Relaxed structures from a DFT study of AlEt3 adsorbed on bare CoSi2(111), ending in a Si-Co-Si trilayer

They can include metastable forms and reference structures, such as a clean host or a free molecule. Learned potentials proposed many of the starting structures, and made any amorphous part.

A slab (AlC6Co27H15Si54), relaxed in r2SCAN+rVV10 with the first 27 atoms held:
103
Lattice="11.2586 0 0 -5.6293 9.7502 0 0 0 29" pbc="T T F"
Si 0 0 5
Si 3.753 0 5
Si 7.506 0 5
Si -1.876 3.25 5
Si 1.876 3.25 5
Si 5.629 3.25 5
Si -3.753 6.5 5
Si 0 6.5 5
Si 3.753 6.5 5
Co 0 2.167 5.766
Co 3.753 2.167 5.766
Co 7.506 2.167 5.766
Co -1.876 5.417 5.766
Co 1.876 5.417 5.766
Co 5.629 5.417 5.766
Co -3.753 8.667 5.766
Co 0 8.667 5.766
Co 3.753 8.667 5.766
Si 1.876 1.083 6.532
Si 5.629 1.083 6.532
Si 9.382 1.083 6.532
Si 0 4.333 6.532
Si 3.753 4.333 6.532
Si 7.506 4.333 6.532
Si -1.876 7.583 6.532
Si 1.876 7.583 6.532
Si 5.629 7.583 6.532
Si 0.001 2.163 8.041
Si 3.755 2.166 8.043
Si 7.511 2.177 8.039
Si -1.874 5.409 8.035
Si 1.881 5.409 8.036
Si 5.634 5.417 8.039
Si -3.749 8.656 8.042
Si 0.003 8.658 8.046
Si 3.765 8.658 8.046
Co 5.636 1.087 8.829
Co 9.383 1.081 8.84
Co 0.006 4.325 8.836
Co 3.757 4.331 8.84
Co 7.507 4.343 8.837
Co 1.887 7.571 8.838
Co 1.878 1.074 8.854
Co -1.879 7.572 8.855
Co 5.644 7.578 8.872
Si 1.884 3.246 9.622
Si -1.877 3.252 9.624
Si 5.636 3.252 9.631
Si 0.006 6.491 9.618
Si 3.763 6.493 9.639
Si -1.87 9.746 9.594
Si 1.876 9.742 9.61
Si 5.628 9.749 9.601
Si -3.747 6.497 9.673
Si 5.638 1.084 11.117
Si 9.364 1.088 11.124
Si 0.018 4.317 11.12
Si 3.757 4.322 11.126
Si 7.511 4.338 11.118
Si 1.887 7.563 11.127
Si 1.883 1.057 11.163
Si -1.864 7.554 11.156
Si 5.677 7.575 11.183
Co 11.234 0.007 11.875
Co 1.891 3.231 11.921
Co 9.368 3.247 11.92
Co 5.646 3.251 11.932
Co 0.019 6.477 11.91
Co 3.779 6.483 11.939
Co -1.867 9.726 11.872
Co 1.868 9.748 11.903
Co -3.728 6.486 12.039
Si -0.017 2.207 12.524
Si 3.784 2.155 12.537
Si 3.704 8.648 12.522
Si 0.01 8.653 12.541
Si 7.504 2.154 12.577
Si -1.837 5.385 12.553
Si 1.887 5.408 12.588
Si 5.638 5.396 12.57
Si -3.739 8.678 12.703
Al -3.51 6.349 14.493
C -4.282 9.13 14.531
H -5.297 9.542 14.468
H 2.227 1.331 14.829
H -1.254 7.56 14.944
H -4.449 8.216 15.128
H 6.242 3.552 15.16
H 3.286 0.007 15.309
C 2.249 0.342 15.292
H -0.618 5.137 15.299
H 5.323 5.884 15.409
C -1.901 6.895 15.528
C 6.346 5.659 15.729
C 6.476 4.16 16.038
C -1.068 5.739 16.094
H 1.901 0.453 16.322
H 7.486 3.891 16.356
H -2.291 7.498 16.36
H -1.673 5.063 16.704
H -0.25 6.099 16.724
H 6.5 6.233 16.654
H 5.793 3.852 16.835

A slab (AlC6Co27H15Si54), relaxed in r2SCAN+rVV10 with the first 27 atoms held:
103
Lattice="11.2586 0 0 -5.6293 9.7502 0 0 0 29" pbc="T T F"
Si 0 0 5
Si 3.753 0 5
Si 7.506 0 5
Si -1.876 3.25 5
Si 1.876 3.25 5
Si 5.629 3.25 5
Si -3.753 6.5 5
Si 0 6.5 5
Si 3.753 6.5 5
Co 0 2.167 5.766
Co 3.753 2.167 5.766
Co 7.506 2.167 5.766
Co -1.876 5.417 5.766
Co 1.876 5.417 5.766
Co 5.629 5.417 5.766
Co -3.753 8.667 5.766
Co 0 8.667 5.766
Co 3.753 8.667 5.766
Si 1.876 1.083 6.532
Si 5.629 1.083 6.532
Si 9.382 1.083 6.532
Si 0 4.333 6.532
Si 3.753 4.333 6.532
Si 7.506 4.333 6.532
Si -1.876 7.583 6.532
Si 1.876 7.583 6.532
Si 5.629 7.583 6.532
Si 0.007 2.178 8.036
Si 3.755 2.164 8.033
Si 7.508 2.163 8.032
Si -1.854 5.404 8.046
Si 1.874 5.413 8.038
Si 5.622 5.398 8.047
Si -3.739 8.688 8.046
Si -0.002 8.665 8.033
Si 3.754 8.671 8.043
Co 5.631 1.081 8.829
Co 9.387 1.091 8.829
Co 7.514 4.325 8.836
Co -1.868 7.578 8.833
Co 1.871 7.575 8.842
Co 5.64 7.58 8.824
Co 1.881 1.112 8.862
Co 0.029 4.326 8.886
Co 3.731 4.317 8.876
Si 0.003 0.002 9.614
Si 3.754 -0.001 9.625
Si 7.511 0.004 9.608
Si 5.634 3.249 9.621
Si -1.867 3.253 9.644
Si -3.744 6.495 9.616
Si 3.756 6.501 9.587
Si 1.877 3.245 9.732
Si 0.003 6.497 9.657
Si 5.643 1.086 11.105
Si 9.382 1.087 11.109
Si 7.514 4.317 11.126
Si -1.86 7.571 11.117
Si 1.868 7.62 11.129
Si 5.638 7.57 11.114
Si 1.876 1.095 11.154
Si 3.732 4.323 11.176
Si 0.044 4.355 11.185
Co 7.514 0.022 11.902
Co -1.856 3.268 11.945
Co 5.63 3.252 11.915
Co -3.738 6.495 11.912
Co 3.735 6.506 11.868
Co -1.888 9.73 11.915
Co 5.637 9.728 11.904
Co 0.014 6.521 12.011
Co 1.883 3.211 12.147
Si 5.64 5.435 12.534
Si 0.004 8.734 12.548
Si 3.757 8.678 12.539
Si -0.085 2.083 12.565
Si 3.841 2.091 12.55
Si 7.514 2.18 12.596
Si -1.879 5.424 12.566
Si -3.762 8.647 12.565
Si 1.892 5.477 12.671
H 1.834 3.164 13.903
C 1.907 4.29 14.181
Al -0.105 6.951 14.471
H 4.029 4.207 14.637
H 0.94 4.395 14.689
H 2.4 7.469 15.035
C 3.081 4.374 15.15
H -2.624 6.688 15.165
H 1.242 9.662 15.399
H -1.693 4.352 15.484
H 3.127 5.358 15.614
C -1.651 6.538 15.641
C 1.449 7.495 15.579
H 2.988 3.62 15.936
C -1.573 5.128 16.247
C 1.239 8.895 16.177
H 1.536 6.764 16.393
H -1.587 7.282 16.447
H -0.613 4.949 16.742
H 0.286 8.975 16.708
H 2.027 9.154 16.891
H -2.352 4.961 16.996

A slab (AlC6Co27H15Si54), relaxed in r2SCAN+rVV10 with the first 27 atoms held:
103
Lattice="11.2586 0 0 -5.6293 9.7502 0 0 0 29" pbc="T T F"
Si 0 0 5
Si 3.753 0 5
Si 7.506 0 5
Si -1.876 3.25 5
Si 1.876 3.25 5
Si 5.629 3.25 5
Si -3.753 6.5 5
Si 0 6.5 5
Si 3.753 6.5 5
Co 0 2.167 5.766
Co 3.753 2.167 5.766
Co 7.506 2.167 5.766
Co -1.876 5.417 5.766
Co 1.876 5.417 5.766
Co 5.629 5.417 5.766
Co -3.753 8.667 5.766
Co 0 8.667 5.766
Co 3.753 8.667 5.766
Si 1.876 1.083 6.532
Si 5.629 1.083 6.532
Si 9.382 1.083 6.532
Si 0 4.333 6.532
Si 3.753 4.333 6.532
Si 7.506 4.333 6.532
Si -1.876 7.583 6.532
Si 1.876 7.583 6.532
Si 5.629 7.583 6.532
Si -0.005 2.163 8.04
Si 3.766 2.163 8.048
Si 7.514 2.159 8.032
Si -1.886 5.404 8.037
Si 1.883 5.415 8.047
Si 5.635 5.403 8.047
Si -3.74 8.658 8.041
Si 0.01 8.683 8.037
Si 3.753 8.668 8.039
Co 1.883 1.074 8.844
Co 9.39 1.075 8.843
Co -0.007 4.333 8.827
Co -1.859 7.576 8.818
Co 1.876 7.588 8.832
Co 5.637 7.577 8.841
Co 5.641 1.097 8.856
Co 3.766 4.324 8.889
Co 7.499 4.315 8.853
Si 7.509 0 9.628
Si 1.868 3.241 9.55
Si 9.384 3.242 9.62
Si -3.741 6.492 9.559
Si 0.008 6.497 9.612
Si 3.756 6.508 9.566
Si -5.623 9.742 9.613
Si -1.862 9.745 9.581
Si 5.635 3.245 9.675
Si 1.897 1.068 11.149
Si 9.401 1.06 11.119
Si -0.005 4.336 11.105
Si -1.841 7.573 11.096
Si 1.871 7.585 11.113
Si 5.641 7.555 11.145
Si 5.642 1.105 11.157
Si 3.808 4.296 11.232
Si 7.501 4.306 11.153
Co 1.873 3.248 11.812
Co -3.717 6.482 11.819
Co 3.747 6.487 11.831
Co -1.862 3.246 11.915
Co 0.006 6.497 11.922
Co -5.614 9.725 11.917
Co -1.849 9.737 11.853
Co 1.875 9.735 11.925
Co 5.652 3.247 12.06
Si 7.6 2.111 12.55
Si -0.004 2.159 12.489
Si -1.854 5.411 12.519
Si 1.864 5.414 12.484
Si -3.717 8.645 12.468
Si 3.744 8.665 12.517
Si 0.002 8.652 12.551
Si 3.699 2.133 12.679
Si 5.653 5.479 12.691
Al 5.99 3.024 14.273
C 3.445 2.101 14.603
C 5.596 5.988 14.565
H 5.183 7.002 14.58
H 1.936 0.552 14.833
H 4.277 1.501 15.004
H 1.315 2.194 14.995
H 3.573 3.138 14.953
H -3.724 6.825 15.027
H 7.543 5.087 15.092
H 4.836 5.371 15.068
C 2.164 1.548 15.219
C 6.929 5.966 15.318
H 7.264 0.769 15.928
C 6.357 2.746 16.177
H 2.262 1.477 16.306
H 5.58 0.702 16.422
H 7.294 3.268 16.397
H 6.775 5.994 16.4
C 6.511 1.262 16.547
H 5.591 3.224 16.797
H 6.814 1.147 17.59

A slab (AlC6Co27H15Si54), relaxed in r2SCAN+rVV10 with the first 27 atoms held:
103
Lattice="11.2586 0 0 -5.6293 9.7502 0 0 0 29" pbc="T T F"
Si 0 0 5
Si 3.753 0 5
Si 7.506 0 5
Si -1.876 3.25 5
Si 1.876 3.25 5
Si 5.629 3.25 5
Si -3.753 6.5 5
Si 0 6.5 5
Si 3.753 6.5 5
Co 0 2.167 5.766
Co 3.753 2.167 5.766
Co 7.506 2.167 5.766
Co -1.876 5.417 5.766
Co 1.876 5.417 5.766
Co 5.629 5.417 5.766
Co -3.753 8.667 5.766
Co 0 8.667 5.766
Co 3.753 8.667 5.766
Si 1.876 1.083 6.532
Si 5.629 1.083 6.532
Si 9.382 1.083 6.532
Si 0 4.333 6.532
Si 3.753 4.333 6.532
Si 7.506 4.333 6.532
Si -1.876 7.583 6.532
Si 1.876 7.583 6.532
Si 5.629 7.583 6.532
Si 0.005 2.16 8.038
Si 3.758 2.16 8.038
Si 7.505 2.16 8.038
Si -1.874 5.407 8.047
Si 1.883 5.407 8.045
Si 5.633 5.404 8.045
Si -3.742 8.667 8.042
Si 0 8.679 8.035
Si 3.749 8.665 8.043
Co 1.882 1.079 8.841
Co 5.631 1.089 8.836
Co 9.385 1.077 8.838
Co 0.009 4.322 8.844
Co -1.864 7.584 8.834
Co 1.867 7.585 8.83
Co 5.635 7.577 8.846
Co 3.766 4.321 8.864
Co 7.501 4.322 8.863
Si 3.76 0 9.632
Si 7.503 0 9.627
Si -1.872 3.243 9.62
Si 1.884 3.241 9.639
Si -3.743 6.498 9.583
Si 0.002 6.491 9.621
Si 3.75 6.5 9.561
Si -5.624 9.748 9.614
Si 5.634 3.243 9.671
Si 1.88 1.068 11.128
Si 5.634 1.071 11.114
Si 9.399 1.067 11.122
Si 0.014 4.318 11.136
Si -1.853 7.583 11.122
Si 1.857 7.586 11.116
Si 3.79 4.309 11.179
Si 7.491 4.314 11.177
Si 5.639 7.564 11.161
Co 3.738 6.495 11.822
Co 1.892 3.232 11.939
Co 9.39 3.232 11.91
Co -3.738 6.491 11.854
Co 0.005 6.496 11.92
Co -1.86 9.744 11.932
Co 1.868 9.744 11.929
Co 5.636 9.734 11.911
Co 5.64 3.215 12.036
Si 7.536 2.139 12.534
Si -1.862 5.408 12.533
Si 1.869 5.409 12.54
Si -3.73 8.663 12.537
Si 3.739 8.665 12.51
Si 3.748 2.138 12.557
Si 0.004 2.158 12.583
Si 0.002 8.656 12.598
Si 5.614 5.439 12.683
Al 5.805 2.884 14.502
C 5.575 5.643 14.605
H 5.975 7.769 14.846
H 4.798 4.948 14.969
H 6.553 5.288 14.953
H 4.278 7.33 15.043
H 8.275 3.54 15.124
H 8.427 1.036 15.206
C 5.301 7.005 15.237
H 3.333 2.828 15.298
H 4.126 1.306 15.568
C 7.474 2.964 15.598
C 4.268 2.391 15.668
C 8.005 1.597 16.045
H 5.443 6.954 16.319
H 7.217 0.972 16.477
H 7.16 3.539 16.482
H 8.791 1.694 16.799
C 4.473 2.761 17.142
H 4.602 3.839 17.275
H 5.358 2.28 17.561
H 3.618 2.462 17.754

A slab (AlC6Co27H15Si54), relaxed in r2SCAN+rVV10 with the first 27 atoms held:
103
Lattice="11.2586 0 0 -5.6293 9.7502 0 0 0 29" pbc="T T F"
Si 0 0 5
Si 3.753 0 5
Si 7.506 0 5
Si -1.876 3.25 5
Si 1.876 3.25 5
Si 5.629 3.25 5
Si -3.753 6.5 5
Si 0 6.5 5
Si 3.753 6.5 5
Co 0 2.167 5.766
Co 3.753 2.167 5.766
Co 7.506 2.167 5.766
Co -1.876 5.417 5.766
Co 1.876 5.417 5.766
Co 5.629 5.417 5.766
Co -3.753 8.667 5.766
Co 0 8.667 5.766
Co 3.753 8.667 5.766
Si 1.876 1.083 6.532
Si 5.629 1.083 6.532
Si 9.382 1.083 6.532
Si 0 4.333 6.532
Si 3.753 4.333 6.532
Si 7.506 4.333 6.532
Si -1.876 7.583 6.532
Si 1.876 7.583 6.532
Si 5.629 7.583 6.532
Si -0.008 2.148 8.047
Si 3.775 2.154 8.046
Si 7.504 2.163 8.038
Si -1.876 5.42 8.043
Si 1.89 5.438 8.046
Si 5.627 5.415 8.032
Si -3.751 8.663 8.032
Si 0.007 8.677 8.036
Si 3.755 8.664 8.033
Co 1.885 1.074 8.836
Co 0.01 4.33 8.824
Co 3.761 4.328 8.832
Co 7.501 4.324 8.842
Co -1.872 7.591 8.829
Co 5.631 7.581 8.829
Co 5.658 1.076 8.886
Co 9.361 1.067 8.876
Co 1.881 7.612 8.862
Si 3.763 0.002 9.644
Si 1.886 3.245 9.614
Si -1.873 3.251 9.587
Si -3.748 6.504 9.609
Si 0.003 6.502 9.614
Si 3.754 6.499 9.625
Si -5.625 9.748 9.621
Si 5.632 3.247 9.656
Si 1.877 9.745 9.732
Si 1.884 1.066 11.125
Si 0.008 4.32 11.114
Si 3.769 4.32 11.116
Si 7.497 4.37 11.129
Si -1.877 7.586 11.11
Si 5.643 7.585 11.105
Si 5.674 1.103 11.185
Si 9.362 1.073 11.176
Si 1.877 7.595 11.155
Co 0 0.002 11.915
Co 3.774 0.017 11.945
Co 1.891 3.245 11.91
Co 9.364 3.256 11.868
Co -3.745 6.522 11.903
Co 0.008 6.478 11.905
Co 3.742 6.479 11.917
Co 5.643 3.27 12.009
Co 1.884 9.711 12.147
Si 0.011 2.185 12.534
Si -1.873 5.427 12.54
Si 5.633 5.482 12.55
Si 3.749 2.174 12.562
Si 1.867 5.396 12.565
Si -0.085 8.583 12.565
Si 3.842 8.59 12.551
Si -3.744 8.68 12.597
Si 7.521 2.227 12.67
H 1.84 9.666 13.905
C 7.537 1.042 14.182
Al 5.518 3.687 14.468
H 9.66 0.966 14.637
H 6.571 1.145 14.69
H 8.013 4.237 15.042
C 8.712 1.133 15.149
H 3.001 3.389 15.164
H 6.824 6.414 15.409
H 3.962 1.061 15.461
H 8.756 2.119 15.609
C 3.976 3.246 15.636
C 7.06 4.249 15.583
H 8.621 0.383 15.939
C 4.072 1.832 16.23
C 6.828 5.644 16.185
H 7.154 3.516 16.396
H 4.033 3.984 16.448
H 5.033 1.662 16.726
H 5.871 5.708 16.711
H 7.608 5.911 16.903
H 3.294 1.649 16.977

A slab (AlC6Co27H15Si54), relaxed in r2SCAN+rVV10 with the first 27 atoms held:
103
Lattice="11.2586 0 0 -5.6293 9.7502 0 0 0 29" pbc="T T F"
Si 0 0 5
Si 3.753 0 5
Si 7.506 0 5
Si -1.876 3.25 5
Si 1.876 3.25 5
Si 5.629 3.25 5
Si -3.753 6.5 5
Si 0 6.5 5
Si 3.753 6.5 5
Co 0 2.167 5.766
Co 3.753 2.167 5.766
Co 7.506 2.167 5.766
Co -1.876 5.417 5.766
Co 1.876 5.417 5.766
Co 5.629 5.417 5.766
Co -3.753 8.667 5.766
Co 0 8.667 5.766
Co 3.753 8.667 5.766
Si 1.876 1.083 6.532
Si 5.629 1.083 6.532
Si 9.382 1.083 6.532
Si 0 4.333 6.532
Si 3.753 4.333 6.532
Si 7.506 4.333 6.532
Si -1.876 7.583 6.532
Si 1.876 7.583 6.532
Si 5.629 7.583 6.532
Si 0.006 2.169 8.034
Si 7.51 2.17 8.037
Si -1.868 5.412 8.037
Si 1.873 5.41 8.025
Si 5.637 5.415 8.028
Si 3.758 8.669 8.032
Si 3.75 2.194 8.052
Si 0.021 8.642 8.052
Si -3.774 8.652 8.051
Co 1.878 1.085 8.825
Co 5.63 1.077 8.818
Co 9.389 1.085 8.825
Co 0.011 4.33 8.84
Co 7.513 4.337 8.835
Co -1.877 7.575 8.834
Co 3.754 4.37 8.881
Co 1.913 7.556 8.889
Co 5.603 7.561 8.89
Si 0.006 0.002 9.609
Si 7.51 0.002 9.588
Si 1.881 3.246 9.634
Si 5.636 3.245 9.589
Si -1.87 3.252 9.622
Si -3.748 6.497 9.636
Si -0.003 6.493 9.614
Si -1.878 9.746 9.602
Si 3.759 6.497 9.666
Si 1.879 1.085 11.115
Si 5.636 1.071 11.113
Si 9.39 1.124 11.101
Si -0.015 4.311 11.127
Si 7.536 4.319 11.118
Si -1.884 7.566 11.13
Si 3.759 4.392 11.185
Si 1.92 7.546 11.2
Si 5.601 7.552 11.195
Co 0.001 0.001 11.892
Co -1.871 3.249 11.93
Co 5.628 3.242 11.862
Co 1.89 3.259 11.931
Co 0.008 6.497 11.898
Co 7.488 6.494 11.935
Co -1.875 9.741 11.892
Co 1.886 9.737 11.867
Si 3.75 2.137 12.519
Si -0.011 8.675 12.545
Si 3.764 8.76 12.482
Si 0.009 2.158 12.586
Si 7.497 2.16 12.563
Si 5.702 5.34 12.58
Si -1.879 5.422 12.598
Si 1.807 5.383 12.562
Co 3.773 6.511 12.553
Si -3.744 8.679 12.562
H 5.182 7.652 14.413
C 4.182 7.231 14.561
Al 3.233 5.158 14.675
H 4.716 3.034 14.889
H 3.48 9.256 14.978
H 0.244 3.934 15.053
H 2.218 8.049 15.134
H 6.436 4.873 15.269
H 4.478 6.455 15.309
C 3.28 8.23 15.302
C 4.494 3.888 15.535
H 0.975 6.275 15.457
C 1.612 5.454 15.797
C 0.77 4.19 15.977
C 5.813 4.457 16.07
H 1.376 3.32 16.25
H 3.91 3.479 16.371
H 3.464 8.188 16.38
H 6.414 3.69 16.566
H 0.01 4.312 16.755
H 5.654 5.258 16.799
H 2.03 5.767 16.767

A slab (AlC6Co27H15Si54), relaxed in r2SCAN+rVV10 with the first 27 atoms held:
103
Lattice="11.2586 0 0 -5.6293 9.7502 0 0 0 29" pbc="T T F"
Si 0 0 5
Si 3.753 0 5
Si 7.506 0 5
Si -1.876 3.25 5
Si 1.876 3.25 5
Si 5.629 3.25 5
Si -3.753 6.5 5
Si 0 6.5 5
Si 3.753 6.5 5
Co 0 2.167 5.766
Co 3.753 2.167 5.766
Co 7.506 2.167 5.766
Co -1.876 5.417 5.766
Co 1.876 5.417 5.766
Co 5.629 5.417 5.766
Co -3.753 8.667 5.766
Co 0 8.667 5.766
Co 3.753 8.667 5.766
Si 1.876 1.083 6.532
Si 5.629 1.083 6.532
Si 9.382 1.083 6.532
Si 0 4.333 6.532
Si 3.753 4.333 6.532
Si 7.506 4.333 6.532
Si -1.876 7.583 6.532
Si 1.876 7.583 6.532
Si 5.629 7.583 6.532
Si -0.002 2.166 8.047
Si 3.767 2.155 8.035
Si 7.503 2.163 8.039
Si -1.875 5.417 8.039
Si 1.877 5.42 8.045
Si 5.63 5.408 8.043
Si -3.744 8.669 8.043
Si 0.002 8.669 8.038
Si 3.749 8.669 8.044
Co 1.889 1.086 8.834
Co 5.64 1.075 8.836
Co 0 4.338 8.844
Co 3.756 4.317 8.832
Co 7.507 4.331 8.838
Co -1.872 7.582 8.841
Co 5.631 7.584 8.847
Co 9.375 1.077 8.862
Co 1.878 7.592 8.862
Si 0.008 0.003 9.581
Si -1.876 3.249 9.621
Si 1.876 3.248 9.623
Si 5.634 3.24 9.629
Si -3.747 6.498 9.613
Si 0.002 6.503 9.636
Si 3.755 6.49 9.566
Si -1.867 9.749 9.63
Si 1.878 9.749 9.669
Si 1.899 1.089 11.121
Si 5.63 1.079 11.114
Si 0.006 4.337 11.135
Si 3.756 4.301 11.118
Si 7.51 4.34 11.122
Si -1.877 7.578 11.128
Si 9.369 1.064 11.176
Si 1.885 7.611 11.177
Si 5.629 7.585 11.163
Co 3.75 6.477 11.828
Co 0.009 0.005 11.851
Co 3.765 0.005 11.931
Co 1.885 3.244 11.922
Co 5.629 3.233 11.931
Co -1.879 3.252 11.911
Co -3.753 6.5 11.91
Co 0.002 6.51 11.935
Co 7.49 0.014 12.035
Si 0.006 2.175 12.534
Si 7.504 2.197 12.535
Si 1.872 5.406 12.541
Si 5.628 5.397 12.512
Si -3.738 8.678 12.535
Si 3.752 2.164 12.6
Si -1.874 5.416 12.58
Si -0.019 8.667 12.553
Si 3.771 8.635 12.684
Al 7.277 0.313 14.5
C 3.938 8.513 14.607
H 5.985 7.814 14.846
H 4.113 9.541 14.947
H 4.768 6.554 15.048
H 2.952 8.183 14.977
H 9.049 2.152 15.133
H 6.928 3.496 15.218
C 4.989 7.605 15.239
H 0.399 7.927 15.286
C 8.156 1.73 15.603
H -0.548 9.357 15.565
C 0.47 8.955 15.662
C 7.217 2.854 16.055
H 5.017 7.756 16.321
H 8.505 1.171 16.484
H 6.291 2.465 16.489
H 7.685 3.494 16.809
C 0.893 8.947 17.136
H 1.9 8.541 17.267
H 6.527 0.203 17.561
H 0.219 8.338 17.745

A slab (AlC6Co27H15Si54), relaxed in r2SCAN+rVV10 with the first 27 atoms held:
103
Lattice="11.2586 0 0 -5.6293 9.7502 0 0 0 29" pbc="T T F"
Si 0 0 5
Si 3.753 0 5
Si 7.506 0 5
Si -1.876 3.25 5
Si 1.876 3.25 5
Si 5.629 3.25 5
Si -3.753 6.5 5
Si 0 6.5 5
Si 3.753 6.5 5
Co 0 2.167 5.766
Co 3.753 2.167 5.766
Co 7.506 2.167 5.766
Co -1.876 5.417 5.766
Co 1.876 5.417 5.766
Co 5.629 5.417 5.766
Co -3.753 8.667 5.766
Co 0 8.667 5.766
Co 3.753 8.667 5.766
Si 1.876 1.083 6.532
Si 5.629 1.083 6.532
Si 9.382 1.083 6.532
Si 0 4.333 6.532
Si 3.753 4.333 6.532
Si 7.506 4.333 6.532
Si -1.876 7.583 6.532
Si 1.876 7.583 6.532
Si 5.629 7.583 6.532
Si -0.001 2.167 8.022
Si 3.745 2.171 8.044
Si 7.519 2.171 8.041
Si -1.867 5.411 8.033
Si 1.877 5.416 8.022
Si 5.631 5.414 8.043
Si -3.75 8.667 8.043
Si 0.004 8.653 8.041
Si 3.759 8.664 8.043
Co 0.016 4.324 8.793
Co 3.74 4.337 8.85
Co 5.638 7.58 8.831
Co 1.865 1.092 8.852
Co 5.637 1.079 8.872
Co 9.392 1.09 8.858
Co 7.517 4.332 8.869
Co -1.868 7.575 8.868
Co 1.877 7.571 8.859
Si 1.888 9.744 9.534
Si 1.887 3.244 9.643
Si -1.865 3.25 9.626
Si 5.626 3.258 9.56
Si 0.006 6.49 9.626
Si 3.767 6.504 9.633
Si 7.503 6.502 9.647
Si -1.886 9.749 9.557
Si 5.629 9.738 9.635
Si 0.04 4.31 10.981
Si 1.846 1.11 11.137
Si 3.721 4.341 11.135
Si 5.638 7.579 11.108
Si 5.635 1.076 11.219
Si 9.398 1.127 11.164
Si 7.554 4.311 11.178
Si 1.854 7.541 11.165
Si -1.832 7.554 11.175
Co 3.726 0.005 11.817
Co 5.617 3.263 11.823
Co 1.891 9.737 11.782
Co -1.751 3.308 11.942
Co 0.017 6.364 11.942
Co 3.78 6.511 11.941
Co 5.625 9.725 11.944
Co 1.814 3.287 12.016
Co 7.494 6.509 11.957
Si 3.727 2.182 12.473
Si 5.631 5.421 12.529
Si -3.765 8.665 12.528
Si 3.752 8.664 12.512
Si 0.005 2.057 12.622
Si 7.529 2.184 12.591
Si -1.951 5.464 12.595
Si 1.981 5.466 12.617
Si -0.003 8.634 12.581
Al 0.013 4.34 13.758
C 7.666 2.313 14.499
C -0.229 8.552 14.481
H -0.964 7.753 14.63
H 8.205 3.249 14.681
H 8.345 1.506 14.798
H -0.722 9.474 14.797
H 1.544 7.384 14.961
H 5.753 1.429 15.062
H 5.775 3.184 15.102
H 1.742 9.114 15.21
C 6.371 2.293 15.304
C 1.032 8.29 15.295
C 0.002 4.284 15.728
H -0.486 2.17 15.976
H 1.238 2.5 15.958
H -0.967 4.66 16.077
H 0.751 4.997 16.092
C 0.274 2.889 16.295
H 6.586 2.262 16.375
H 0.787 8.164 16.353
H 0.284 2.888 17.389

A slab (AlC6Co27H15Si54), relaxed in r2SCAN+rVV10 with the first 27 atoms held:
103
Lattice="11.2586 0 0 -5.6293 9.7502 0 0 0 29" pbc="T T F"
Si 0 0 5
Si 3.753 0 5
Si 7.506 0 5
Si -1.876 3.25 5
Si 1.876 3.25 5
Si 5.629 3.25 5
Si -3.753 6.5 5
Si 0 6.5 5
Si 3.753 6.5 5
Co 0 2.167 5.766
Co 3.753 2.167 5.766
Co 7.506 2.167 5.766
Co -1.876 5.417 5.766
Co 1.876 5.417 5.766
Co 5.629 5.417 5.766
Co -3.753 8.667 5.766
Co 0 8.667 5.766
Co 3.753 8.667 5.766
Si 1.876 1.083 6.532
Si 5.629 1.083 6.532
Si 9.382 1.083 6.532
Si 0 4.333 6.532
Si 3.753 4.333 6.532
Si 7.506 4.333 6.532
Si -1.876 7.583 6.532
Si 1.876 7.583 6.532
Si 5.629 7.583 6.532
Si 3.758 2.14 8.043
Si 0 2.151 8.034
Si 7.508 2.177 8.037
Si -1.895 5.418 8.033
Si 1.881 5.418 8.037
Si 5.659 5.423 8.045
Si -3.751 8.666 8.012
Si -0.022 8.676 8.038
Si 3.789 8.661 8.033
Co 1.875 1.057 8.839
Co 9.385 1.069 8.814
Co 3.764 4.326 8.825
Co 1.884 7.602 8.845
Co 5.64 1.079 8.863
Co -0.009 4.336 8.86
Co 7.519 4.341 8.895
Co -1.912 7.581 8.855
Co 5.676 7.587 8.87
Si 1.887 3.233 9.549
Si -0.012 6.52 9.489
Si 3.773 6.5 9.54
Si 5.64 3.244 9.646
Si -1.869 9.743 9.643
Si 7.508 0.005 9.66
Si 9.387 3.236 9.65
Si -3.746 6.489 9.711
Si -5.621 9.743 9.657
Si 9.386 1.064 11.02
Si 1.882 1.042 11.113
Si 3.767 4.314 11.13
Si -1.891 7.561 11.139
Si 5.65 1.071 11.152
Si 0.05 4.272 11.168
Si 7.551 4.329 11.189
Si 1.903 7.597 11.152
Si 5.683 7.587 11.16
Co 0.017 6.477 11.724
Co 1.937 3.199 11.812
Co 3.781 6.485 11.794
Co 7.568 0.017 12.024
Co 11.207 0.02 12.019
Co 9.419 3.158 11.979
Co 5.636 3.254 11.954
Co -1.866 9.711 11.955
Co -3.747 6.523 12.135
Si -1.792 5.354 12.532
Si 5.567 5.396 12.532
Si 0.028 8.643 12.493
Si 3.762 8.554 12.545
Si 3.775 2.135 12.563
Si 0.12 2.197 12.564
Si 7.456 2.196 12.593
Si 1.907 5.396 12.585
Si -3.779 8.771 12.588
Al 9.412 1.062 13.753
H -3.568 6.588 13.937
C -2.596 6.002 14.131
C 1.798 5.31 14.49
H -1.947 6.798 14.512
H 0.898 4.721 14.709
H 7.634 4.202 14.786
H 2.651 4.692 14.795
H 0.926 7.246 14.977
H 2.686 7.215 15.046
C 8.312 4.959 15.185
C 1.786 6.63 15.251
H -2.047 4.444 15.526
C 9.514 0.907 15.713
H 0.367 0.369 15.849
H 4.92 8.736 15.794
H 7.829 5.424 16.049
H 8.549 0.529 16.068
H 9.623 1.912 16.134
C 10.654 0.001 16.188
H 1.742 6.454 16.329
H 5.06 9.677 17.278
